Relaxed surfaces of In2Se5 (C2/c)

Miller indices refer to the conventional cell with roughly a = 15.2 Å, b = 4.1 Å, c = 15.5 Å, beta = 124.7°. A slab's termination, or an adsorbate's site, needn't be the most stable one. Unless it was free, the lattice is the bulk crystal's, which may come from another functional.

A (100) slab (8 In and 20 Se atoms), relaxed in r2SCAN+rVV10:
28
Lattice="4.0828 0 0 0 15.5956 0 0 0 24.1836" pbc="T T F"
Se 2.828 5.987 7.098
Se 1.255 13.785 7.098
Se 3.098 2.164 7.45
Se 0.985 9.962 7.45
In 1.043 0.581 7.95
In 3.04 8.379 7.95
Se 1.364 5.44 8.9
Se 2.719 13.237 8.9
In 3.119 2.451 10.145
In 0.964 10.248 10.145
Se 1.065 0.855 10.614
Se 3.018 8.653 10.614
Se 2.847 4.923 10.726
Se 1.236 12.72 10.726
Se 3.277 2.892 13.458
Se 0.805 10.69 13.458
Se 0.977 6.96 13.57
Se 3.106 14.758 13.57
In 3.005 5.364 14.038
In 1.078 13.162 14.038
Se 0.677 2.375 15.284
Se 3.405 10.173 15.284
In 0.999 7.234 16.234
In 3.084 15.031 16.234
Se 3.026 5.65 16.733
Se 1.056 13.448 16.733
Se 3.296 1.828 17.086
Se 0.787 9.625 17.086

A (001) slab (8 In and 20 Se atoms), relaxed in r2SCAN+rVV10 with the first 10 atoms held:
28
Lattice="8.1656 0 0 -2.0414 7.8126 0 0 0 26.8247" pbc="T T F"
Se -1.027 7.112 11.792
Se 3.056 7.112 11.792
Se 2.831 2.833 11.899
Se 6.913 2.833 11.899
Se 1.34 3.942 13.412
Se 5.423 3.942 13.412
Se -1.252 5.051 14.926
Se 2.831 5.051 14.926
Se 3.056 0.772 15.033
Se 7.139 0.772 15.033
Se 5.193 0.963 7.48
Se 7.165 1.778 8.465
Se 3.348 1.863 8.626
Se 1.011 5.41 8.805
Se 5.087 5.454 8.793
In -1.044 4.816 10.314
In 3.079 4.828 10.333
In 1.013 7.714 10.255
In 5.095 7.746 10.255
In 3.036 3.062 16.501
In 7.168 3.062 16.499
In 1.014 0.126 16.553
In 5.093 0.182 16.583
Se 1.01 2.401 18.034
Se 5.091 2.503 18.015
Se -0.753 5.991 18.203
Se 3.064 6.143 18.362
Se 1.078 6.929 19.343

A (31-1) slab (16 In and 40 Se atoms), relaxed in r2SCAN+rVV10:
56
Lattice="9.9269 0 0 0.0523 12.743 0 0 0 26.9771" pbc="T T F"
Se 8.325 3.421 6.987
Se 3.741 10.075 6.962
Se 2.237 1.634 7.182
Se 0.454 0.185 7.67
Se 5.105 6.523 8.019
In 6.829 4.734 8.6
In 2.079 11.142 8.611
In 9.913 3.681 8.91
In 5.259 10.367 8.92
Se 2.439 3.068 9.074
Se 7.263 9.07 9.722
Se 5.324 7.597 10.102
Se 8.814 5.664 10.239
Se 6.008 2.882 10.35
Se 1.144 9.296 10.287
Se 3.941 12.148 10.327
Se 8.018 12.442 10.608
Se 9.797 1.233 10.661
Se 2.656 5.97 11.077
In 4.334 4.205 11.84
In 9.297 10.537 11.794
In 7.796 4.019 12
In 2.91 10.407 11.989
Se 9.585 2.338 12.773
Se 4.353 8.616 13.109
Se 2.59 7.009 13.226
Se 3.537 2.275 13.451
Se 6.145 5.319 13.526
Se 8.552 8.665 13.473
Se 1.183 11.672 13.504
Se 7.092 0.585 13.751
Se 5.382 11.72 13.868
Se 0.098 5.255 14.204
In 1.887 3.575 14.977
In 6.825 9.93 14.989
In 5.348 3.389 15.137
In 0.438 9.799 15.183
Se 7.027 1.623 15.901
Se 9.812 6.36 16.316
Se 1.717 7.894 16.37
Se 3.675 4.711 16.627
Se 5.794 8.188 16.65
Se 0.869 1.93 16.738
Se 8.59 11.04 16.69
Se 4.41 12.74 16.875
Se 2.472 11.266 17.256
Se 7.243 4.526 17.903
In 9.697 3.912 18.067
In 4.476 9.969 18.057
In 2.853 2.859 18.377
In 7.656 9.194 18.366
Se 4.577 1.071 18.958
Se 9.229 7.409 19.308
Se 7.446 5.96 19.795
Se 1.358 4.172 19.99
Se 5.994 10.261 20.015

A (40-1) slab (24 In and 60 Se atoms), relaxed in r2SCAN+rVV10 with the first 42 atoms held:
84
Lattice="8.1656 0 0 2.0414 27.2369 0 0 0 28.3257" pbc="T T F"
Se 5.11 22.464 11.904
Se 9.193 22.464 11.904
In 3.081 20.814 11.955
In 7.163 20.814 11.955
Se 1.252 9.092 12.203
Se 5.335 9.092 12.203
Se 1.34 17.626 12.372
Se 5.423 17.626 12.372
Se 5.335 26.159 12.542
Se 9.418 26.159 12.542
Se 1.027 12.788 12.841
Se 5.11 12.788 12.841
In 3.081 14.438 12.789
In 7.163 14.438 12.789
In 3.044 1.166 13.746
In 7.126 1.166 13.746
Se 1.014 2.816 13.695
Se 5.097 2.816 13.695
Se 2.831 16.682 13.994
Se 6.913 16.682 13.994
Se 2.742 25.215 14.163
Se 6.825 25.215 14.163
Se 0.789 6.512 14.332
Se 4.872 6.512 14.332
Se 3.056 20.378 14.631
Se 7.139 20.378 14.631
In 5.085 22.028 14.58
In 9.168 22.028 14.58
In 1.039 8.756 15.537
In 5.122 8.756 15.537
Se 3.069 10.406 15.485
Se 7.151 10.406 15.485
Se 5.335 24.271 15.784
Se 9.418 24.271 15.784
Se 3.382 5.568 15.953
Se 7.465 5.568 15.953
Se 3.294 14.101 16.123
Se 7.376 14.101 16.123
Se 3.069 0.73 16.422
Se 7.151 0.73 16.422
In 1.039 2.38 16.37
In 5.122 2.38 16.37
Se 2.093 3.763 6.797
Se 8.238 3.185 7.857
Se 5.091 6.951 8.27
In 2.885 5.52 8.457
Se 0.93 7.307 8.475
In 7.25 5.442 8.551
Se 1.246 10.971 8.896
Se 5.335 10.964 8.891
Se 3.072 14.808 10.098
Se 7.15 14.805 10.097
In 5.097 13.143 10.194
In 1.017 13.151 10.196
Se 2.702 10.033 10.536
Se 6.793 10.04 10.535
Se 2.794 18.587 10.731
Se 6.877 18.587 10.73
In 5.005 6.843 10.998
Se 2.98 5.154 11.114
In 0.915 6.814 11.118
Se 7.037 5.186 11.238
Se 9.118 18.1 16.95
Se 5.007 17.947 17.135
In 2.897 16.366 17.226
In 7.135 16.391 17.255
Se 0.751 4.607 17.596
Se 4.837 4.608 17.595
Se 8.837 13.145 17.78
Se 4.745 13.193 17.81
In 3.057 10.064 18.131
In 7.137 10.061 18.134
Se 1.028 8.403 18.232
Se 5.109 8.399 18.231
Se 6.258 20.747 19.253
Se 3.286 12.242 19.44
Se 7.377 12.242 19.434
In 9.254 18.251 19.626
In 5.03 17.4 19.733
Se 2.788 16.127 19.923
Se 7.321 16.251 19.939
Se 2.828 20.265 20.203
Se 8.19 20.543 20.498
Se 4.947 19.715 20.985

A (51-1) slab (20 In and 50 Se atoms), relaxed in r2SCAN+rVV10:
70
Lattice="12.8538 0 0 3.9309 13.4266 0 0 0 27.0661" pbc="T T F"
Se 6.727 1.641 6.906
Se 2.693 8.627 7.052
Se 12.366 11.589 7.438
Se 3.469 4.775 7.668
Se 14.258 12.955 7.679
In 4.933 2.796 8.32
In 13.58 9.56 8.42
In 7.794 1.438 9.165
In 3.678 8.42 9.335
Se 3.575 0.795 9.483
Se 12.134 7.603 9.497
Se 9.221 10.866 9.637
Se 10.088 0.569 9.811
Se 3.2 5.454 9.911
Se 13.174 3.996 9.95
Se 5.266 6.731 10.3
Se 11.08 12.177 10.347
Se 6.48 3.257 10.529
Se 15.004 10.086 10.678
In 1.695 2.034 10.801
In 10.187 8.793 10.816
In 4.989 1.435 11.672
Se 8.919 6.691 11.748
In 13.519 8.206 11.73
Se 4.39 13.334 11.77
Se 5.88 9.839 12.002
Se 9.916 2.985 12.229
Se 12.656 4.666 12.181
Se 10.433 12.956 12.517
Se 7.703 11.239 12.62
Se 14.503 6.083 12.756
Se 3.108 2.62 13.027
In 6.837 7.691 13.026
Se 11.552 9.383 13.042
In 11.351 1.047 13.071
In 1.848 0.509 13.995
Se 5.578 5.601 14.024
In 10.293 7.292 14.04
Se 14.022 12.363 14.039
Se 2.627 8.9 14.31
Se 9.427 3.744 14.446
Se 6.697 2.028 14.549
Se 7.213 11.998 14.838
Se 4.474 10.318 14.885
Se 11.25 5.144 15.064
Se 12.74 1.65 15.296
In 3.611 6.777 15.336
Se 8.211 8.292 15.318
In 8.21 0.121 15.394
In 6.943 6.19 16.25
In 15.435 12.95 16.265
Se 2.125 4.897 16.388
Se 10.65 11.726 16.537
Se 6.05 2.807 16.719
Se 11.863 8.253 16.766
Se 3.956 10.988 17.116
Se 13.93 9.529 17.155
Se 3.111 0.988 17.256
Se 7.909 4.118 17.429
Se 9.624 0.761 17.583
Se 4.996 7.38 17.569
In 13.452 6.564 17.731
In 5.405 0.119 17.901
In 3.55 5.423 18.646
In 12.197 12.188 18.746
Se 2.872 2.028 19.388
Se 13.661 10.208 19.398
Se 4.764 3.394 19.628
Se 14.437 6.356 20.015
Se 10.403 13.342 20.16

A (510) slab (20 In and 50 Se atoms), relaxed in r2SCAN+rVV10:
70
Lattice="12.8538 0 0 -5.6808 14.5242 0 0 0 27.2413" pbc="T T F"
Se 3.272 11.506 6.995
Se 6.684 0.425 7.137
Se 5.003 12.88 7.783
Se 3.486 3.436 8.358
In 3.739 9.645 8.635
In 4.884 1.352 8.735
Se 2.625 7.303 8.686
Se -0.365 10.243 9.213
In 2.113 14.461 9.312
Se -2.139 13.685 9.535
Se 4.362 13.507 9.978
Se 1.431 11.519 10.072
In 0.629 8.069 10.215
Se 5.521 9.453 10.362
Se 0.211 2.126 10.555
Se 3.076 3.766 10.661
Se -0.66 5.879 10.777
Se 6.436 1.423 10.989
In 4.132 7.384 11.028
In 1.658 0.106 11.093
Se 4.992 4.999 11.394
Se 9.083 8.866 11.39
Se 7.61 12.366 11.722
In -0.713 13.924 11.78
In 10.16 6.71 12.236
Se -1.924 10.148 12.169
Se 0.844 11.938 12.358
Se 2.033 8.288 12.466
Se 8.878 4.44 12.679
Se 9.892 0.754 12.755
Se -0.204 2.486 12.872
In 0.742 6.113 13.133
In 5.662 13.231 13.247
Se 3.109 0.308 13.359
Se 1.682 3.779 13.588
Se 5.836 7.516 13.653
Se 4.409 10.988 13.882
In -3.825 12.589 13.995
In 6.776 5.182 14.108
Se 7.723 8.809 14.369
Se -2.374 10.541 14.487
Se -1.36 6.856 14.562
Se 5.485 3.008 14.775
Se 0.993 13.882 14.883
In 10.212 4.585 15.005
Se 9.442 1.148 15.072
In 2.55 11.895 15.462
Se 7.082 13.453 15.519
Se 2.526 6.296 15.847
Se 11.289 2.43 15.851
In 5.86 11.189 16.148
In 3.386 3.911 16.214
Se 1.082 9.872 16.252
Se 8.179 5.416 16.465
Se 4.442 7.529 16.581
Se 7.307 9.17 16.686
Se 1.997 1.843 16.88
In 6.889 3.226 17.026
Se 0.406 14.301 17.169
Se -2.525 12.312 17.264
Se 3.977 12.134 17.706
In -0.276 11.358 17.929
Se 7.884 1.052 18.028
In 2.635 9.943 18.506
In 3.779 1.65 18.607
Se 4.893 3.993 18.556
Se 4.032 7.859 18.883
Se -3.166 12.94 19.458
Se 0.835 10.871 20.105
Se -1.435 14.314 20.247

A (310) slab (16 In and 40 Se atoms), relaxed in r2SCAN+rVV10:
56
Lattice="9.9269 0 0 2.5712 13.7519 0 0 0 27.392" pbc="T T F"
Se 3.46 12.674 6.825
Se 2.559 0.544 7.119
Se 8.199 2.156 7.199
In 4.453 11.097 8.53
Se 4.975 4.894 8.867
Se 3.684 8.652 8.979
In 9.815 2.049 9.085
In 6.682 3.032 9.1
Se 2.292 1.316 9.344
Se 6.578 11.248 9.824
Se 10.428 11.268 9.954
Se 12.212 12.806 10.218
Se 5.91 0.78 10.344
Se 8.675 3.538 10.911
In 5.615 9.116 10.906
In 1.966 9.329 10.856
Se 5.041 5.426 11.167
Se 6.875 6.941 11.367
Se 11.082 7.035 11.814
Se 2.492 3.414 11.89
In 7.733 1.444 12.181
In 4.281 1.62 12.207
Se 12.164 13.43 12.533
Se 3.785 9.92 12.715
Se 7.92 9.785 13.057
Se 9.705 11.359 13.196
Se 6.116 13.091 13.339
In 9.291 7.704 13.627
In 2.963 7.674 13.765
Se 6.138 2.287 14.053
Se 2.548 4.019 14.196
Se 4.334 5.594 14.335
Se 8.469 5.458 14.677
Se 10.016 1.948 14.859
In 5.402 0.006 15.185
In 1.95 0.182 15.211
Se 9.762 11.965 15.502
Se 11.098 8.343 15.578
Se 5.378 8.438 16.025
Se 7.213 9.952 16.225
In 10.288 6.049 16.536
In 6.639 6.263 16.486
Se 3.579 11.84 16.481
Se 3.773 0.846 17.048
Se 9.969 2.572 17.174
Se 1.826 4.11 17.438
Se 5.676 4.13 17.568
Se 7.391 0.31 18.048
In 5.571 12.346 18.292
In 12.366 13.329 18.307
Se 8.57 6.726 18.413
Se 7.279 10.484 18.525
In 7.8 4.281 18.862
Se 4.055 13.222 20.194
Se 7.124 1.082 20.273
Se 8.794 2.705 20.567
